Relaxed point defects in ZrO2 (R-3)

Each is one defect in a periodic cell, named by the atoms that it adds and removes. Nearby atoms may have rearranged, and its site needn't be the most stable one. Unless it was free, the lattice is the bulk crystal's, which may come from another functional.

One interstitial He atom (HeO36Zr18), relaxed in r2SCAN with the lattice free:
55
Lattice="0 0 8.6868 -4.7869 8.2911 0 -4.7869 -8.2911 0" pbc="T T T"
Zr -3.314 1.093 0.013
Zr -6.965 2.317 0.013
Zr -4.079 4.867 0.013
He -4.786 8.286 0.047
Zr -5.494 -4.875 0.082
Zr -2.608 -2.328 0.082
Zr -6.257 -1.102 0.082
O -3.606 -4.141 0.539
O -6.565 -3.104 0.539
O -4.187 -1.061 0.539
O -7.415 0.268 0.956
O -1.314 1.727 0.956
O -5.629 6.281 0.956
O -3.501 1.056 2.038
O -6.904 2.497 2.038
O -3.954 4.724 2.038
O -5.389 -4.481 2.477
O -3.001 -2.434 2.477
O -5.968 -1.39 2.477
Zr -3.307 -4.44 2.905
Zr -6.973 -3.214 2.905
Zr -4.078 -0.652 2.905
Zr -7.377 0.438 2.986
Zr -1.48 1.676 2.986
Zr -5.501 6.164 2.986
O -4.178 -6.586 3.419
O -8.397 -1.387 3.419
O -1.784 -0.333 3.419
O -5.613 0.793 3.848
O -2.67 3.026 3.848
O -6.075 4.459 3.848
O -3.497 -4.468 4.933
O -6.903 -3.035 4.933
O -3.958 -0.802 4.933
O -7.788 0.323 5.363
O -1.175 1.377 5.363
O -5.394 6.577 5.363
Zr -4.072 -6.173 5.795
Zr -8.092 -1.685 5.795
Zr -2.194 -0.447 5.795
Zr -5.493 0.642 5.877
Zr -2.599 3.205 5.877
Zr -6.266 4.43 5.877
O -3.604 1.381 6.303
O -6.571 2.425 6.303
O -4.183 4.471 6.303
O -5.618 -4.733 6.743
O -2.669 -2.507 6.743
O -6.071 -1.065 6.743
O -3.944 -6.291 7.825
O -8.258 -1.737 7.825
O -2.157 -0.278 7.825
O -5.384 1.051 8.243
O -3.008 3.095 8.243
O -5.966 4.131 8.243
